Relaxed surfaces of Ag6GaGe9As12 (I-4)

Miller indices refer to the conventional cell with roughly a = 10.7 Å, c = 10.7 Å. A slab's termination, or an adsorbate's site, needn't be the most stable one. Unless it was free, the lattice is the bulk crystal's, which may come from another functional.

A (111) slab (18 Ag, 36 As, 3 Ga and 27 Ge atoms), relaxed in RPBE with the first 46 atoms held:
84
Lattice="15.4734 0 0 7.6051 13.4754 0 0 0 22.4801" pbc="T T F"
As 11.632 2.116 5.728
As 3.881 2.549 5.704
As 13.671 5.725 5.709
As 8.049 9.138 5.709
As 16.998 5.721 5.796
As 19.377 9.117 5.754
As 13.588 12.393 5.844
As 12.057 9.53 5.879
As 17.622 12.006 5.904
As 21.568 12.407 5.95
As 9.67 12.673 5.956
As 15.482 2.095 6.067
Ge 19.142 6.78 6.588
Ge 11.83 7.142 6.603
Ge 15.706 13.433 6.668
Ag 9.272 2.39 6.755
Ag 5.211 4.469 6.818
Ge 4.116 0.307 6.88
Ga 13.463 3.441 6.866
Ge 17.359 3.468 6.897
Ag 9.013 7.03 6.869
Ge 5.985 10.068 6.876
Ge 9.889 10.359 6.872
Ge 19.468 13.417 6.874
Ag 15.284 7.093 7.297
Ge 0.207 0.025 7.508
Ag 17.425 9.862 7.456
Ag 13.978 10.362 7.627
As 9.748 3.559 9.138
As 3.947 6.892 9.117
As 6.16 3.57 9.188
As 11.89 6.97 9.163
As 15.582 13.42 9.221
As 7.926 6.679 9.272
As 3.954 0.033 9.39
As 11.996 0.102 9.413
As 1.995 3.441 9.428
As 13.893 3.524 9.408
As 9.752 10.408 9.398
As 21.312 10.393 9.371
Ag 16.949 7.822 9.507
Ag 14.169 8.273 9.696
Ge 12.219 11.041 9.796
Ge 15.71 5.266 9.938
Ag 16.068 10.674 9.854
Ge 18.903 11.139 9.873
Ag 1.509 0.961 9.925
Ag 7.726 12.087 9.882
Ge 5.992 1.241 10.079
Ge 9.927 1.254 10.109
Ge 4.058 4.597 10.124
Ge 11.828 4.652 10.112
Ga 5.979 8.053 10.117
Ge 9.832 8.041 10.171
Ag 14.119 1.15 10.621
Ge 7.973 4.584 10.648
As 17.784 7.848 12.151
As 13.534 7.884 12.293
As 11.602 11.296 12.312
As 19.664 11.457 12.325
Ag 9.494 12.862 12.337
As 15.718 4.571 12.394
As 15.881 11.505 12.4
Ag 16.146 1.962 12.507
Ag 22.144 12.392 12.508
As 10.092 1.336 12.604
As 5.886 1.462 12.609
Ge 12.526 2.126 12.603
As 4.042 4.501 12.642
As 11.783 4.573 12.615
Ge 15.671 9.068 12.618
As 6.146 8.091 12.685
As 9.729 8.138 12.691
Ga 13.653 12.483 12.712
Ag 8.052 2.968 12.839
Ag 6.471 5.471 12.834
Ag 9.366 5.552 12.868
Ge 7.861 9.848 13.041
Ge 3.442 2.079 13.093
Ge 19.482 9.209 13.433
Ge 13.833 5.719 13.643
Ge 17.532 5.774 13.662
Ge 11.838 9.205 13.719
Ge 17.848 12.502 13.75
